Relaxed structures from a DFT study of these cases:
- an O vacancy with added N near the interface of amorphous Al2O3 on amorphous InGaZnO4
- an O vacancy near the interface of amorphous Al2O3 on amorphous InGaZnO4

They can include metastable forms and reference structures, such as a clean host or a free molecule. Learned potentials proposed many of the starting structures, and made any amorphous part.

A periodic cell (Al52Ga20In20NO157Zn20, charge +1), relaxed in r2SCAN:
270
Lattice="11 0 0 0 11 0 0 0 25.6374" pbc="T T T"
O 7.552 9.429 0.207
O 0.399 9.964 0.171
O 9.682 6.356 0.257
In 2.69 3.932 0.479
O 5.784 7.185 0.622
Zn 3.488 0.543 0.699
Zn 6.519 10.793 0.874
O 5.842 3.183 1.105
Ga 5.776 5.305 1.089
In 3.692 7.549 1.059
In 9.397 9.066 1.149
O 1.53 7.771 1.17
O 3.925 5.394 1.347
Zn 10.915 3.01 1.432
O 9.088 3.775 1.542
In 0.327 6.125 1.461
O 0.08 1.085 1.571
O 3.399 9.803 1.589
O 3.042 2.202 1.662
Zn 1.504 9.677 1.783
O 1.013 4.344 2.307
O 5.572 0.334 2.372
Ga 5.898 2.129 2.554
O 8.825 10.474 2.611
O 9.634 7.476 2.719
O 6.508 5.57 2.87
Ga 10.395 0.327 3.081
O 4.406 7.727 3.108
Zn 8.476 5.959 3.226
Zn 8.936 2.98 3.404
Ga 2.946 2.047 3.473
O 0.457 9.75 3.468
In 4.332 9.901 3.521
O 7.375 1.955 3.599
O 1.102 6.677 3.654
O 4.714 2.699 3.895
Zn 5.061 4.739 4.006
Ga 10.815 7.991 4.026
Ga 1.392 4.812 4.066
O 2.95 0.364 4.157
Zn 2.947 7.11 4.248
O 9.379 4.589 4.322
O 10.131 1.59 4.354
In 6.096 7.402 4.369
In 7.602 10.969 4.366
O 1.788 2.971 4.511
O 6.157 9.471 4.457
O 3.254 5.198 4.601
Zn 1.649 10.192 5.007
O 7.95 6.905 5.124
O 3.004 8.816 5.136
O 6.225 4.199 5.544
Ga 5.663 2.434 5.591
Zn 0.113 2.763 5.646
O 10.759 8.103 5.818
O 8.918 10.176 5.802
O 0.83 4.851 5.917
O 6.661 0.988 6.011
In 8.312 4.947 6.04
O 5.096 6.808 6.14
In 2.759 4 6.404
O 4.096 2.285 6.599
In 8.759 8.243 6.718
Zn 0.313 6.467 6.778
O 0.975 10.689 6.759
In 3.922 8.267 6.964
In 9.932 0.43 7.109
Zn 2.73 0.862 7.107
O 9.691 2.558 7.102
O 1.455 2.476 7.209
O 4.206 10.362 7.348
Zn 5.646 5.387 7.404
O 9.444 6.251 7.43
O 1.838 7.556 7.605
In 6.374 10.825 7.732
O 7.412 4.435 7.849
O 7.012 8.795 7.798
Ga 0.89 9.15 7.82
O 3.988 4.483 8.03
O 8.345 0.373 8.499
O 10.166 8.929 8.464
O 6.008 1.877 8.642
In 8.021 2.557 8.571
Ga 4.342 2.69 8.565
In 0.213 3.071 8.793
O 3.287 1.135 9.104
Zn 8.521 5.537 9.066
O 4.204 8.286 9.083
O 10.851 0.999 9.277
O 5.92 6.089 9.297
O 1.947 9.7 9.32
Ga 3.864 10.175 9.26
Zn 2.252 7.559 9.599
O 9.438 3.841 9.665
In 6.309 8.142 9.663
O 5.648 10.398 9.908
Zn 1.566 0.492 9.972
O 1.65 3.904 10.012
Ga 9.984 7.953 10.072
O 8.308 7.11 10.218
Ga 4.675 5.253 10.341
O 4.488 3.383 10.397
O 0.461 6.934 10.375
In 9.31 0.215 10.488
Zn 5.971 1.354 10.568
O 7.89 1.763 10.694
O 3.172 6.353 10.779
Ga 2.819 2.989 11.194
O 9.746 9.364 11.285
O 2.065 1.371 11.579
In 1.185 5.338 11.613
In 9.133 3.058 11.725
O 3.4 9.325 11.777
O 5.4 5.887 12.023
Zn 7.474 6.369 11.971
Ga 4.219 7.473 11.967
O 5.913 8.424 11.977
O 5.142 1.209 12.272
O 10.967 3.649 12.287
Zn 5.04 10.295 12.303
O 10.056 1.004 12.439
O 8.097 4.662 12.463
O 2.78 4.172 12.576
Ga 0.856 1.226 12.929
Ga 9.799 8.923 13.089
O 8.303 7.768 13.244
Ga 2.286 9.108 13.264
Zn 4.33 4.842 13.422
O 0.539 8.269 13.389
O 3.231 7.346 13.485
O 0.539 5.611 13.633
Ga 5.935 2.004 13.682
O 7.803 2.189 13.741
Ga 6.687 8.444 13.796
O 1.491 10.739 13.822
O 5.863 3.808 14.015
O 6.263 10.203 14.049
Al 0.038 3.987 14.089
Al 7.712 4.083 14.082
O 0.753 2.353 14.339
Al 0.633 6.99 14.63
O 9.509 9.993 14.554
In 9.306 1.108 14.788
O 9.394 3.804 14.856
O 7.431 5.592 15.056
O 3.086 9.242 15.062
O 5.711 7.61 15.221
O 4.105 5.689 15.314
Al 3.621 7.513 15.297
O 5.327 1.448 15.377
O 10.194 7.265 15.592
Al 1.901 10.442 15.569
O 1.96 6.771 15.722
Al 6.186 10.927 15.661
O 3.038 3.373 15.761
Al 5.793 5.707 15.836
O 0.658 4.242 15.988
Al 2.436 5.035 16.034
Al 8.639 6.503 16.029
Al 9.808 9.007 16.037
Al 1.364 2.491 16.057
O 7.83 0.312 16.217
O 2.21 0.977 16.276
O 8.163 8.263 16.318
O 0.45 9.682 16.343
Al 4.572 2.761 16.381
O 10.489 1.877 16.517
Al 9.77 3.577 16.682
O 5.709 4.112 16.778
O 5.523 9.753 16.782
Al 6.499 8.221 16.924
O 8.041 2.821 17.233
O 8.921 5.163 17.185
O 3.95 7.668 17.253
O 6.634 6.392 17.377
Al 7.26 4.348 17.61
O 2.716 10.161 17.699
Al 7.88 1.16 17.77
O 2.492 5.201 17.806
Al 4.175 9.313 17.823
O 4.252 1.925 17.891
O 1.517 2.581 18.026
Al 2.603 1.033 18.117
Al 0.978 9.584 18.056
Al 2.725 6.867 18.286
O 10.297 3.523 18.509
O 1.359 7.932 18.512
O 10.179 9.095 18.534
O 6.46 0.532 18.634
Al 10.865 1.794 18.625
Al 1.165 4.293 18.646
O 6.758 8.506 18.697
O 0.852 0.215 18.81
O 9.296 0.829 18.764
O 0.126 5.723 18.96
Al 7.217 6.8 19.137
O 7.472 4.728 19.329
Al 9.453 5.041 19.265
O 8.949 6.83 19.339
Al 10.703 7.438 19.265
Al 5.068 1.488 19.422
O 4.559 9.344 19.604
Al 9.482 10.305 19.635
Al 6.383 9.966 19.772
O 3.34 0.852 19.869
O 3.505 6.726 19.875
O 1.947 4.216 20.298
O 5.973 6.394 20.344
O 0.459 1.937 20.443
O 5.945 2.801 20.376
O 7.994 10.173 20.491
Al 0.975 0.214 20.703
Al 6.132 4.624 20.734
Al 4.853 7.764 20.694
O 2.042 9.746 20.814
O 5.576 0.336 20.888
Al 3.729 10.416 20.944
O 9.717 4.717 21.03
Al 2.997 5.466 20.999
O 0.124 7.486 20.98
O 10.45 10.385 21.057
O 6.209 8.773 21.423
Al 1.346 3.01 21.467
O 4.409 4.556 21.604
Al 6.526 1.675 21.69
Al 0.141 5.782 21.804
Al 1.667 8.168 21.752
O 3.648 8.292 21.957
O 1.921 6.323 22.077
Al 7.635 9.521 22.087
O 8.214 2.169 22.177
Al 8.763 3.924 22.287
O 7.151 4.739 22.259
O 2.748 2.428 22.438
O 1.02 0.447 22.529
O 0.597 4.065 22.606
Al 10.644 10.192 22.834
O 3.856 10.902 22.758
Al 4.175 3.345 22.88
O 9.115 9.041 22.903
O 7.082 0.009 23.078
O 5.597 2.279 23.087
Al 2.48 0.875 23.294
O 10.251 6.088 23.266
O 0.796 8.834 23.275
Al 6.61 5.744 23.632
O 5.051 6.42 23.557
Al 4.15 7.879 23.585
Al 8.397 1.201 23.712
Al 9.368 7.478 23.744
Al 5.351 10.778 23.697
O 9.266 3.84 24.01
O 7.615 7.171 23.993
O 9.928 0.414 24.099
O 5.387 9.081 24.198
Al 0.036 4.295 24.254
O 4.138 3.441 24.649
O 2.87 8.032 24.749
O 2.132 0.764 24.971
Al 5.691 2.502 25.017
Al 1.079 8.377 25.029
O 7.53 2 25.052
O 6.781 4.755 25.129
Al 6.615 8.154 25.092
O 5.202 0.715 25.221
O 0.315 2.689 25.18
O 1.195 5.155 25.322
Al 0.353 0.832 25.379
N 10.165 7.704 25.39
Ga 8.268 3.68 25.568

A periodic cell (Al52Ga20In20NO157Zn20, charge +2, net moment 1 μB), relaxed in r2SCAN:
270
Lattice="11 0 0 0 11 0 0 0 25.6374" pbc="T T T"
Ga 8.423 3.812 0.143
O 7.405 9.45 0.254
O 10.489 9.196 0.408
In 2.574 3.963 0.457
Zn 6.723 0.241 0.629
O 5.801 7.095 0.637
Zn 3.509 0.54 0.699
O 9.147 5.419 0.982
O 5.778 3.184 1.146
Ga 5.691 5.208 1.085
In 3.703 7.518 1.082
O 1.536 7.645 1.056
O 3.846 5.367 1.326
O 0.182 0.803 1.376
O 9.027 2.772 1.541
In 0.079 6.179 1.474
O 3.24 9.756 1.499
O 2.912 2.191 1.608
Zn 10.931 2.874 1.645
In 8.747 8.955 1.647
Zn 1.321 9.529 1.561
O 5.497 0.351 2.139
O 0.979 4.384 2.181
Ga 5.795 2.096 2.577
O 9.554 7.44 2.733
O 8.668 10.668 2.727
Zn 8.404 5.631 2.83
O 6.413 5.526 2.856
Ga 10.388 0.296 2.974
O 4.378 7.723 3.093
Ga 2.881 2.026 3.423
O 0.38 9.697 3.37
In 4.31 9.902 3.382
Zn 8.794 2.829 3.487
O 1.016 6.67 3.577
O 7.119 1.984 3.848
O 4.6 2.707 3.874
Zn 4.986 4.725 4.011
Ga 1.349 4.809 4
O 2.919 0.331 4.07
Ga 10.78 7.979 4.051
O 10.203 1.599 4.206
O 9.255 4.541 4.207
Zn 2.898 7.12 4.243
O 6.167 9.47 4.266
O 1.707 2.972 4.42
In 6.091 7.386 4.354
In 7.563 10.98 4.548
O 3.18 5.214 4.554
Zn 1.616 10.176 4.935
O 2.975 8.812 5.114
O 7.935 6.993 5.156
Ga 5.693 2.416 5.533
O 6.16 4.219 5.532
Zn 0.091 2.705 5.632
O 0.779 4.834 5.849
O 10.776 8.1 5.827
O 8.964 10.171 5.849
In 8.267 5.033 5.949
O 5.065 6.803 6.106
O 6.633 0.974 6.15
In 2.731 3.978 6.349
O 4.092 2.271 6.548
O 1.002 10.664 6.725
Zn 0.317 6.436 6.772
In 8.751 8.242 6.756
In 3.917 8.267 6.951
Zn 2.743 0.838 7.088
O 9.7 2.466 7.079
In 9.964 0.351 7.244
O 1.447 2.464 7.169
Zn 5.622 5.352 7.372
O 9.452 6.251 7.402
O 4.196 10.343 7.368
O 1.848 7.519 7.592
O 7.437 4.436 7.774
O 6.998 8.806 7.826
Ga 0.914 9.118 7.779
In 6.34 10.833 7.862
O 3.945 4.473 7.979
O 10.183 8.945 8.444
In 8.016 2.558 8.528
Ga 4.314 2.691 8.52
O 8.327 0.36 8.572
O 5.994 1.915 8.666
In 0.22 3.056 8.77
Zn 8.522 5.531 9.023
O 3.261 1.142 9.081
O 4.209 8.269 9.083
O 10.841 0.988 9.296
O 5.915 6.046 9.27
O 1.936 9.68 9.306
Ga 3.838 10.153 9.284
O 9.443 3.84 9.623
Zn 2.25 7.539 9.59
In 6.302 8.095 9.662
Zn 1.562 0.473 9.97
O 1.638 3.902 10.002
O 5.598 10.43 9.966
Ga 9.987 7.969 10.064
O 8.315 7.103 10.195
O 4.476 3.382 10.372
Ga 4.678 5.248 10.352
O 0.456 6.938 10.366
In 9.276 0.25 10.546
Zn 5.931 1.486 10.595
O 7.871 1.819 10.705
O 3.172 6.35 10.784
Ga 2.812 2.987 11.177
O 9.748 9.377 11.279
O 2.057 1.372 11.568
In 1.194 5.343 11.606
In 9.139 3.109 11.696
O 3.412 9.333 11.761
O 5.406 5.893 12.018
Zn 7.491 6.39 11.972
Ga 4.223 7.481 11.964
O 5.928 8.422 11.966
Zn 5.083 10.315 12.223
O 5.128 1.237 12.293
O 10.971 3.665 12.291
O 10.053 1.032 12.457
O 8.109 4.689 12.477
O 2.791 4.169 12.562
Ga 0.86 1.245 12.927
Ga 9.818 8.93 13.081
O 8.316 7.783 13.245
Ga 2.31 9.133 13.259
Zn 4.331 4.846 13.423
O 0.563 8.284 13.379
O 3.248 7.371 13.492
O 0.583 5.615 13.641
Ga 5.941 2.023 13.694
O 7.806 2.212 13.757
Ga 6.697 8.465 13.788
O 1.5 10.758 13.817
O 5.868 3.83 14.033
O 6.288 10.223 14.038
Al 0.048 4.001 14.092
Al 7.724 4.095 14.091
O 0.75 2.361 14.351
O 9.53 10.016 14.537
Al 0.666 7.007 14.621
In 9.325 1.138 14.78
O 9.411 3.819 14.867
O 7.452 5.604 15.07
O 3.091 9.263 15.074
O 5.733 7.628 15.226
O 4.119 5.707 15.321
Al 3.639 7.534 15.3
O 5.348 1.464 15.391
O 10.218 7.287 15.57
Al 1.901 10.466 15.558
O 1.976 6.792 15.738
Al 6.216 10.945 15.652
O 3.05 3.388 15.77
Al 5.81 5.724 15.836
O 0.669 4.256 16.006
Al 2.45 5.051 16.04
Al 8.671 6.52 16.019
Al 9.827 9.027 16.007
Al 1.376 2.507 16.066
O 7.859 0.334 16.22
O 2.218 0.989 16.289
O 8.194 8.278 16.326
Al 4.597 2.787 16.38
O 0.458 9.708 16.354
O 10.51 1.9 16.549
Al 9.797 3.607 16.693
O 5.731 4.136 16.792
O 5.555 9.776 16.784
Al 6.527 8.241 16.922
O 8.071 2.853 17.247
O 8.959 5.199 17.197
O 3.97 7.695 17.256
O 6.656 6.412 17.387
Al 7.289 4.383 17.612
O 2.734 10.187 17.736
Al 7.913 1.188 17.769
O 2.497 5.219 17.816
Al 4.197 9.342 17.812
O 4.275 1.951 17.891
O 1.538 2.596 18.049
Al 2.63 1.06 18.12
Al 0.992 9.607 18.063
Al 2.735 6.891 18.269
O 10.322 3.554 18.542
O 1.369 7.95 18.518
O 6.49 0.562 18.641
Al 10.881 1.816 18.627
O 10.207 9.119 18.572
Al 1.183 4.308 18.665
O 6.789 8.532 18.704
O 0.86 0.234 18.836
O 9.315 0.859 18.791
O 0.157 5.74 19.045
Al 7.25 6.825 19.133
O 7.516 4.753 19.34
Al 9.471 5.064 19.299
Al 10.722 7.468 19.283
Al 5.102 1.529 19.415
O 8.977 6.854 19.37
O 4.601 9.38 19.603
Al 9.52 10.335 19.657
Al 6.422 10.006 19.758
O 3.372 0.897 19.876
O 3.51 6.756 19.866
O 1.974 4.222 20.317
O 5.997 6.413 20.331
O 5.978 2.842 20.372
O 0.468 1.95 20.486
O 8.025 10.2 20.502
Al 0.991 0.225 20.709
Al 6.168 4.658 20.742
Al 4.892 7.789 20.658
O 2.086 9.764 20.812
O 5.615 0.378 20.903
Al 3.766 10.462 20.913
Al 3.017 5.489 20.984
O 0.143 7.524 21.009
O 9.726 4.769 21.099
O 10.481 10.368 21.097
O 6.239 8.787 21.445
Al 1.36 3.038 21.487
O 4.421 4.592 21.606
Al 6.534 1.736 21.699
Al 1.738 8.179 21.716
Al 0.137 5.835 21.8
O 3.684 8.257 21.937
O 1.934 6.327 22.097
Al 7.66 9.561 22.087
O 8.243 2.151 22.229
Al 8.796 3.883 22.319
O 7.223 4.74 22.254
O 1.06 0.409 22.539
O 2.74 2.431 22.485
O 0.602 4.113 22.626
O 3.88 10.891 22.731
Al 4.163 3.392 22.885
Al 10.751 10.143 22.865
O 9.136 9.095 22.964
O 5.63 2.402 23.078
O 7.101 10.994 23.122
Al 2.518 0.842 23.3
O 0.913 8.728 23.321
O 10.33 6.197 23.379
O 5.254 6.435 23.502
Al 4.272 7.817 23.51
Al 6.742 5.673 23.68
Al 5.354 10.771 23.692
Al 8.407 1.184 23.764
Al 9.382 7.577 23.831
O 9.302 3.846 24.076
O 10.03 0.507 24.152
Al 0.016 4.471 24.227
O 7.72 7.112 24.179
O 5.38 9.074 24.197
O 4.086 3.526 24.648
O 3.039 7.67 24.69
Al 1.295 7.465 24.774
O 2.031 0.64 24.955
Al 5.721 2.638 24.99
O 5.106 0.813 25.11
O 7.492 1.872 25.118
O 6.756 4.556 25.095
Al 6.554 8.116 25.107
O 1.088 5.58 25.177
Al 0.371 1.169 25.256
O 0.559 2.986 25.286
N 10.467 8.046 25.308

A periodic cell (Al52Ga20In20NO157Zn20, charge +4, net moment 1 μB), relaxed in r2SCAN:
270
Lattice="11 0 0 0 11 0 0 0 25.6374" pbc="T T T"
O 7.681 9.468 0.14
O 9.505 6.3 0.269
O 0.23 9.892 0.264
In 2.743 3.991 0.457
O 5.934 7.295 0.588
Zn 3.456 0.56 0.723
O 1.548 7.843 0.94
Zn 6.524 10.722 0.875
In 3.837 7.655 1.004
O 5.89 3.184 1.117
Ga 5.848 5.409 1.074
O 3.983 5.506 1.222
In 9.424 9.161 1.206
Zn 10.987 3.047 1.403
O 9.164 3.78 1.541
In 0.476 6.185 1.454
O 0.045 1.107 1.601
O 3.044 2.233 1.625
O 3.386 9.816 1.607
Zn 1.516 9.658 1.876
O 1.099 4.384 2.264
O 5.685 0.281 2.439
Ga 5.964 2.112 2.555
O 9.778 7.437 2.565
O 8.828 10.51 2.638
O 6.567 5.601 2.841
O 4.482 7.761 3.06
Ga 10.387 0.365 3.151
Zn 8.516 5.972 3.282
Zn 8.973 3.027 3.429
O 7.479 1.944 3.53
Ga 2.969 2.087 3.457
O 1.205 6.746 3.527
O 0.437 9.759 3.463
In 4.33 9.918 3.559
O 4.757 2.688 3.869
Zn 5.163 4.727 3.986
Ga 1.499 4.867 4.022
Ga 10.861 7.98 3.998
O 2.906 0.382 4.071
Zn 3.051 7.125 4.224
O 9.49 4.607 4.327
In 7.511 10.952 4.309
In 6.123 7.407 4.404
O 10.201 1.551 4.516
O 1.816 3.033 4.483
O 3.35 5.221 4.533
O 6.098 9.463 4.572
Zn 1.656 10.225 5.021
O 8.005 6.895 5.081
O 3.003 8.839 5.078
O 6.312 4.2 5.506
Ga 5.656 2.474 5.612
Zn 0.159 2.999 5.648
O 8.899 10.157 5.669
O 10.744 8.104 5.761
O 0.939 5.007 5.856
O 6.659 1.022 5.957
In 8.408 4.914 6.081
O 5.072 6.834 6.141
In 2.819 4.112 6.414
O 4.083 2.361 6.59
In 9.885 0.642 6.721
In 8.789 8.284 6.712
O 0.941 10.79 6.716
Zn 0.354 6.56 6.821
In 3.905 8.333 6.937
O 9.66 2.793 7.008
Zn 2.673 0.978 7.115
O 1.458 2.644 7.216
O 4.182 10.432 7.287
Zn 5.683 5.473 7.433
O 9.485 6.274 7.441
O 1.819 7.713 7.595
In 6.397 10.85 7.672
O 7.045 8.825 7.789
O 7.399 4.496 7.861
Ga 0.869 9.317 7.878
O 4.031 4.545 8.059
O 8.429 0.474 8.268
In 8.011 2.595 8.53
O 10.155 8.974 8.48
O 6.01 1.904 8.615
Ga 4.362 2.742 8.581
In 0.197 3.147 8.812
O 4.197 8.35 9.049
O 3.291 1.204 9.086
Zn 8.52 5.566 9.083
O 10.936 1.079 9.178
Ga 3.871 10.253 9.188
O 5.943 6.158 9.323
O 1.96 9.808 9.345
Zn 2.291 7.669 9.585
O 9.399 3.839 9.699
In 6.311 8.208 9.666
O 5.668 10.416 9.817
Zn 1.588 0.608 10.01
O 1.609 3.923 10.117
Ga 10.002 7.955 10.061
In 9.395 0.178 10.232
O 8.332 7.124 10.237
Ga 4.707 5.286 10.338
O 0.515 6.984 10.346
O 4.484 3.425 10.42
Zn 5.985 1.289 10.544
O 7.901 1.633 10.588
O 3.202 6.396 10.749
Ga 2.843 3.015 11.25
O 9.744 9.404 11.234
In 1.331 5.466 11.588
O 2.162 1.373 11.657
In 8.988 2.96 11.704
O 3.369 9.306 11.826
O 5.412 5.896 12.042
Zn 7.493 6.355 11.968
Ga 4.23 7.489 11.979
O 5.889 8.463 11.972
O 10.188 1.097 12.184
O 5.15 1.194 12.253
O 10.877 3.507 12.348
Zn 4.965 10.301 12.38
O 8.121 4.641 12.476
O 2.752 4.204 12.635
Ga 0.898 1.126 12.944
Ga 9.758 8.932 13.017
O 8.272 7.782 13.23
O 0.486 8.196 13.312
Ga 2.238 9.04 13.279
Zn 4.353 4.846 13.43
O 0.342 5.501 13.475
O 3.192 7.269 13.461
Ga 5.928 1.954 13.689
O 7.815 2.127 13.676
Ga 6.646 8.431 13.796
O 1.428 10.646 13.865
O 5.861 3.76 14.003
Al 7.684 4.056 14.081
O 6.208 10.181 14.088
Al 10.977 3.895 14.154
O 0.609 2.211 14.379
Al 0.541 6.881 14.51
O 9.502 10.041 14.473
In 9.282 1.147 14.892
O 9.331 3.706 14.897
O 7.395 5.559 15.051
O 3.014 9.155 15.082
O 5.688 7.571 15.236
O 4.069 5.636 15.347
Al 3.542 7.433 15.29
O 5.314 1.429 15.398
O 10.131 7.222 15.481
O 1.866 6.66 15.598
Al 1.841 10.352 15.631
Al 6.152 10.9 15.699
O 2.994 3.316 15.804
O 0.619 4.194 15.904
Al 5.762 5.678 15.851
Al 9.765 8.971 15.895
Al 2.375 4.977 16.04
Al 8.602 6.478 16.005
Al 1.33 2.436 16.093
O 7.803 0.298 16.252
O 2.154 0.909 16.297
O 8.151 8.251 16.303
Al 4.541 2.718 16.423
O 0.351 9.616 16.392
O 10.473 1.882 16.621
Al 9.74 3.583 16.726
O 5.685 4.076 16.802
O 5.484 9.706 16.807
Al 6.494 8.195 16.926
O 8.917 5.164 17.166
O 3.835 7.601 17.241
O 8.04 2.812 17.269
O 6.629 6.355 17.388
Al 7.25 4.341 17.616
O 2.62 10.066 17.702
Al 7.837 1.153 17.809
O 2.291 5.198 17.813
Al 4.104 9.248 17.794
O 4.199 1.856 17.923
O 1.498 2.551 18.045
Al 2.544 0.967 18.139
Al 0.875 9.51 18.115
Al 2.665 6.819 18.335
O 10.331 3.597 18.543
Al 10.837 1.786 18.614
O 1.252 7.826 18.59
O 6.418 0.506 18.657
O 6.769 8.457 18.704
O 10.159 9.073 18.721
O 0.807 0.188 18.814
O 9.257 0.86 18.808
Al 1.184 4.211 18.821
Al 7.222 6.755 19.141
O 8.967 6.737 19.341
O 7.475 4.663 19.352
Al 9.42 4.961 19.431
Al 10.644 7.435 19.446
Al 5.002 1.424 19.462
O 0.216 5.624 19.61
O 4.53 9.282 19.566
Al 9.442 10.346 19.69
Al 6.352 9.922 19.756
O 3.267 0.762 19.912
O 3.551 6.636 19.853
O 2.171 4.04 20.326
O 0.467 1.953 20.431
O 5.903 2.733 20.43
O 6.001 6.331 20.366
O 7.943 10.194 20.51
Al 4.867 7.711 20.634
Al 0.965 0.219 20.687
Al 6.129 4.561 20.762
O 1.953 9.687 20.831
O 5.52 0.254 20.909
Al 3.043 5.412 21.021
Al 3.681 10.289 20.972
O 10.398 10.488 21.105
O 9.555 4.681 21.181
O 10.908 7.592 21.199
O 6.214 8.709 21.389
Al 1.426 2.924 21.494
Al 6.538 1.567 21.683
O 4.445 4.538 21.704
Al 0.129 5.707 21.679
Al 1.591 8.151 21.772
O 1.886 6.344 21.949
O 3.667 8.321 21.89
Al 7.585 9.523 22.092
O 8.197 2.128 22.206
O 7.065 4.634 22.346
Al 8.672 3.843 22.391
O 1.012 0.468 22.525
O 0.647 4.049 22.541
O 2.764 2.364 22.552
Al 10.622 10.27 22.842
O 3.811 10.816 22.801
Al 4.22 3.254 22.896
O 9.107 9.118 22.925
O 7.109 0.029 23.049
O 5.542 2.046 23.122
Al 2.461 0.796 23.341
O 10.394 6.05 23.31
Al 9.437 7.46 23.394
O 0.768 8.872 23.353
Al 4.313 8.051 23.494
Al 6.597 5.75 23.636
O 5.088 6.529 23.61
Al 8.388 1.182 23.732
Al 5.362 10.927 23.66
O 7.69 7.165 23.815
O 9.302 3.811 24.069
O 5.582 9.19 24.092
O 9.934 0.445 24.15
Al 0.086 4.271 24.188
O 4.209 3.437 24.657
O 3.109 8.336 24.716
O 2.039 0.448 24.998
Al 6.749 8.192 24.976
Al 1.425 8.762 24.987
O 7.515 1.999 25.055
Al 5.686 2.446 25.091
O 0.465 2.671 25.155
O 6.867 4.85 25.179
O 5.183 0.682 25.298
O 1.149 5.173 25.33
Al 0.301 0.848 25.42
N 9.711 7.419 25.405
Ga 8.257 3.654 25.618
